Relaxed structures from a DFT study of these cases:
- cleavage on the (10-11) plane of Ru (P63/mmc)
- the (10-11) surface of Ru (P63/mmc); cut between atomic planes 1.71 Å apart

They can include metastable forms, forms that only their symmetry keeps from distorting, and reference structures, such as a clean host or a free molecule. Many lattices were held, and may come from another functional. Learned potentials proposed many of the starting structures, and made any amorphous part.

A slab (16 Ru atoms), relaxed in r2SCAN with the first 4 atoms held:
16
Lattice="2.7042 0 0 1.3521 4.8616 0 0 0 28.6" pbc="T T F"
Ru 2.704 2.827 12.407
Ru 1.352 1.336 14.117
Ru 1.352 3.955 14.459
Ru 2.704 2.464 16.169
Ru 2.704 4.318 6.467
Ru 1.352 2.801 7.944
Ru 2.704 0.585 8.261
Ru 2.704 3.943 9.992
Ru 1.352 1.718 10.378
Ru 2.704 0.206 12.063
Ru 1.352 0.223 16.513
Ru 1.352 3.574 18.198
Ru 2.704 1.348 18.585
Ru 2.704 4.706 20.315
Ru 1.352 2.49 20.632
Ru 2.704 0.973 22.109

A slab (16 Ru atoms), relaxed in r2SCAN with the first 4 atoms held:
16
Lattice="2.7042 0 0 1.3521 4.8616 0 0 0 27.2" pbc="T T F"
Ru 1.352 1.336 12.407
Ru 1.352 3.955 12.749
Ru 2.704 2.464 14.459
Ru 1.352 0.221 14.801
Ru 1.359 2.802 6.355
Ru 2.71 0.598 6.636
Ru 2.709 3.926 8.29
Ru 1.357 1.692 8.617
Ru 2.707 0.213 10.365
Ru 2.706 2.831 10.704
Ru 1.35 3.588 16.504
Ru 2.701 1.344 16.843
Ru 2.699 4.727 18.591
Ru 1.347 2.493 18.918
Ru 2.698 0.959 20.572
Ru 2.697 3.617 20.853
